Relaxed structures: R-3c LaAlO3(01-12) on C2/c Y2MoO6(100)

2 cells of LaAlO3(01-12) on 1 of Y2MoO6(100), with [01-1-1] along [001]; the film is strained by +2.6% and −0.1% in the plane and −0.8% along its normal. The learned potential PET-MAD placed the film on the substrate, for up to three pairs of terminations. DFT then relaxed up to 6 Å on each side of the interface, with the rest of the substrate held and the rest of the film rigid, and the same atoms of each slab alone.

The interface (20 Al, 20 La, 12 Mo, 132 O and 24 Y atoms), relaxed in r2SCAN+rVV10:
208
Lattice="5.3349 0 0 0 10.9804 0 0 0 57.6" pbc="T T F"
O 3.603 5.005 7.14
O 0.936 5.978 7.143
O 0.017 2.882 7.239
O 2.686 8.1 7.239
Mo 4.388 4.005 8.253
Mo 1.724 6.979 8.253
Y 1.41 1.5 8.43
Y 4.078 9.481 8.431
O 3.019 3.053 9.048
O 0.352 7.928 9.048
O 2.925 0.168 9.257
O 0.258 10.813 9.251
O 5.158 5.09 9.519
O 2.49 5.893 9.521
O 0.397 2.539 9.877
O 3.063 8.442 9.876
Y 4.227 1.208 10.829
Y 1.598 4.097 10.786
Y 4.266 6.885 10.784
Y 1.561 9.774 10.826
O 2.837 2.594 11.93
O 0.168 8.388 11.93
O 3.375 5.149 12.056
O 0.707 5.832 12.056
O 0.273 0.193 12.21
O 2.94 10.788 12.211
O 0.076 3.07 12.454
O 2.744 7.911 12.454
Mo 4.012 3.936 13.207
Mo 1.344 7.044 13.207
Y 1.73 1.275 13.431
Y 4.397 9.706 13.431
O 2.785 3.242 14.368
O 0.117 7.738 14.368
O 4.827 4.932 14.466
O 2.159 6.049 14.466
O 3.52 0.559 14.915
O 0.852 10.422 14.915
O 0.227 2.248 15.014
O 2.895 8.732 15.014
Y 1.282 4.216 15.95
Y 3.95 6.765 15.95
Mo 4.335 1.554 16.174
Mo 1.667 9.427 16.174
O 2.936 2.421 16.927
O 0.268 8.56 16.927
O 2.734 5.289 17.144
O 0.066 5.691 17.144
O 4.976 0.342 17.325
O 2.309 10.639 17.325
O 0.18 2.897 17.433
O 2.848 8.083 17.433
Y 1.448 1.484 18.563
Y 4.116 4.308 18.563
Y 1.448 6.672 18.563
Y 4.116 9.496 18.563
O 2.717 2.897 19.693
O 0.049 8.083 19.693
O 3.255 0.342 19.801
O 0.588 10.639 19.801
O 0.163 5.289 19.982
O 2.831 5.691 19.982
O 5.296 2.421 20.198
O 2.629 8.56 20.198
Mo 3.897 1.554 20.951
Mo 1.23 9.427 20.951
Y 1.615 4.216 21.175
Y 4.282 6.765 21.175
O 2.67 2.248 22.112
O 0.002 8.732 22.112
O 4.712 0.559 22.21
O 2.045 10.422 22.21
O 3.405 4.932 22.659
O 0.738 6.049 22.659
O 0.113 3.242 22.758
O 2.78 7.738 22.758
Y 1.167 1.275 23.694
Y 3.835 9.706 23.694
Mo 4.22 3.936 23.918
Mo 1.553 7.044 23.918
O 0.13 7.895 24.611
O 2.829 3.08 24.685
O 2.634 0.231 24.935
O 5.29 10.79 24.902
O 4.891 5.144 25.031
O 2.198 5.828 25.056
O 0.06 2.591 25.207
O 2.705 8.404 25.174
Y 4 6.898 26.24
Y 1.367 9.86 26.292
Y 3.991 1.256 26.369
Y 1.326 4.015 26.358
O 5.268 8.391 27.251
O 2.535 2.579 27.452
O 3.168 5.086 27.472
O 0.427 5.885 27.459
O 0.021 0.144 27.793
O 2.629 7.953 27.945
O 2.664 10.823 27.902
O 5.137 2.931 28.131
Mo 1.183 7.074 28.614
Y 4.208 9.562 28.653
Mo 3.737 3.935 28.76
Y 1.425 1.331 29.064
O 1.927 5.939 29.651
O 0.33 8.209 29.771
O 2.594 3.162 29.931
O 4.61 4.879 29.933
O 1.126 0.73 31.137
La 1.146 4.443 31.703
O 1.125 6.706 31.887
La 1.11 9.085 32.017
Al 1.136 1.086 33.081
O 5.124 10.569 33.332
O 2.454 2.472 33.4
O 5.167 2.507 33.355
O 2.447 10.57 33.353
O 2.473 5.082 33.528
Al 3.8 3.764 33.637
O 5.11 5.11 33.553
Al 1.117 6.588 33.653
O 2.477 8.015 33.754
O 5.122 8.029 33.767
Al 3.786 9.343 33.771
La 3.782 1.106 35.242
O 1.123 0.966 35.339
La 1.12 3.716 35.365
O 3.796 3.812 35.436
O 1.145 6.367 35.434
La 3.787 6.493 35.38
La 1.121 9.419 35.519
O 3.793 9.598 35.499
O 5.058 2.35 37.183
O 2.388 2.495 37.197
O 5.062 7.867 37.155
O 2.403 7.999 37.174
Al 1.123 1.08 37.285
Al 3.795 3.78 37.312
Al 1.126 6.549 37.289
Al 3.793 9.313 37.319
O 5.191 5.116 37.401
O 2.522 5.246 37.407
O 5.191 10.606 37.401
O 2.522 10.736 37.407
La 3.795 1.076 39.164
O 1.125 1.229 39.166
O 3.801 3.643 39.166
La 1.129 3.797 39.166
La 3.795 6.566 39.164
O 1.125 6.719 39.166
O 3.801 9.134 39.166
La 1.129 9.287 39.166
O 2.396 5.112 40.924
O 5.066 5.249 40.931
O 2.396 10.602 40.924
O 5.066 10.739 40.931
Al 1.132 1.064 41.041
Al 3.8 3.808 41.041
Al 1.132 6.554 41.041
Al 3.8 9.299 41.041
O 2.533 2.371 41.151
O 5.199 2.501 41.158
O 2.533 7.861 41.151
O 5.199 7.991 41.158
O 1.144 0.898 42.916
La 3.806 1.052 42.917
La 1.138 3.821 42.915
O 3.803 3.974 42.916
O 1.144 6.388 42.916
La 3.806 6.542 42.917
La 1.138 9.311 42.915
O 3.803 9.464 42.916
O 5.074 2.367 44.675
O 2.409 2.504 44.681
O 5.074 7.857 44.675
O 2.409 7.994 44.681
Al 1.142 1.063 44.791
Al 3.81 3.809 44.791
Al 1.142 6.554 44.791
Al 3.81 9.3 44.791
O 5.211 5.116 44.901
O 2.542 5.246 44.908
O 5.211 10.606 44.901
O 2.542 10.736 44.908
O 3.814 3.6 46.593
La 1.155 3.796 46.621
O 3.814 9.09 46.593
La 1.155 9.287 46.621
O 1.138 1.249 46.735
O 1.138 6.739 46.735
La 3.822 1.053 46.767
La 3.822 6.543 46.767
Al 3.817 3.776 48.345
Al 3.817 9.266 48.345
O 2.48 5.095 48.42
O 5.121 5.122 48.426
O 2.48 10.585 48.42
O 5.121 10.613 48.426
Al 1.15 1.204 48.681
O 2.487 2.551 48.69
O 5.183 2.586 48.688
Al 1.15 6.695 48.681
O 2.487 8.041 48.69
O 5.183 8.076 48.688
La 1.146 4.134 50.173
La 1.146 9.624 50.173
O 1.144 0.744 50.442
O 1.144 6.234 50.442

The strained slab of R-3c LaAlO3(01-12) alone (20 Al, 20 La and 60 O atoms), relaxed in r2SCAN+rVV10:
100
Lattice="5.3349 0 0 0 10.9804 0 0 0 32" pbc="T T F"
O 1.095 1.414 6.588
O 1.095 6.905 6.588
La 1.097 3.536 6.864
La 1.097 9.027 6.864
Al 1.1 0.943 8.342
O 2.413 5.024 8.323
O 5.107 5.04 8.329
Al 1.1 6.433 8.342
O 2.413 10.514 8.323
O 5.107 10.53 8.329
O 2.455 2.485 8.618
O 5.092 2.497 8.628
O 2.455 7.975 8.618
O 5.092 7.987 8.628
Al 3.765 3.824 8.69
Al 3.765 9.315 8.69
O 1.112 0.852 10.291
La 3.762 1.067 10.265
O 1.112 6.342 10.291
La 3.762 6.557 10.265
La 1.094 3.806 10.412
O 3.765 4.02 10.444
La 1.094 9.296 10.412
O 3.765 9.51 10.444
O 5.047 2.357 12.103
O 2.381 2.48 12.123
O 5.047 7.848 12.103
O 2.381 7.97 12.123
Al 1.105 1.047 12.226
Al 1.105 6.537 12.226
Al 3.771 3.811 12.268
Al 3.771 9.301 12.268
O 5.168 5.112 12.356
O 2.499 5.242 12.363
O 5.168 10.602 12.356
O 2.499 10.732 12.363
La 3.772 1.072 14.12
O 1.103 1.225 14.121
O 3.779 3.639 14.122
La 1.106 3.793 14.122
La 3.772 6.562 14.12
O 1.103 6.715 14.121
O 3.779 9.13 14.122
La 1.106 9.283 14.122
O 2.374 5.108 15.88
O 5.043 5.245 15.887
O 2.374 10.598 15.88
O 5.043 10.735 15.887
Al 1.11 1.06 15.997
Al 3.777 3.804 15.996
Al 1.11 6.55 15.997
Al 3.777 9.295 15.996
O 2.511 2.367 16.106
O 5.177 2.497 16.113
O 2.511 7.857 16.106
O 5.177 7.987 16.113
O 1.122 0.894 17.872
La 3.784 1.048 17.872
La 1.115 3.817 17.87
O 3.78 3.97 17.872
O 1.122 6.385 17.872
La 3.784 6.538 17.872
La 1.115 9.307 17.87
O 3.78 9.46 17.872
O 5.051 2.363 19.63
O 2.386 2.5 19.637
O 5.051 7.853 19.63
O 2.386 7.99 19.637
Al 1.12 1.059 19.746
Al 3.787 3.805 19.747
Al 1.12 6.55 19.746
Al 3.787 9.296 19.747
O 5.188 5.112 19.857
O 2.519 5.242 19.863
O 5.188 10.602 19.857
O 2.519 10.732 19.863
O 3.792 3.596 21.548
O 3.792 9.086 21.548
La 1.132 3.792 21.576
La 1.132 9.283 21.576
La 3.8 1.049 21.723
O 1.116 1.245 21.69
La 3.8 6.539 21.723
O 1.116 6.736 21.69
Al 3.795 3.772 23.301
Al 3.795 9.262 23.301
O 2.458 5.09 23.375
O 5.098 5.118 23.382
O 2.458 10.581 23.375
O 5.098 10.608 23.382
Al 1.128 1.2 23.636
O 2.465 2.547 23.645
O 5.16 2.582 23.643
Al 1.128 6.691 23.636
O 2.465 8.037 23.645
O 5.16 8.072 23.643
La 1.124 4.13 25.129
La 1.124 9.62 25.129
O 1.122 0.74 25.397
O 1.122 6.23 25.397
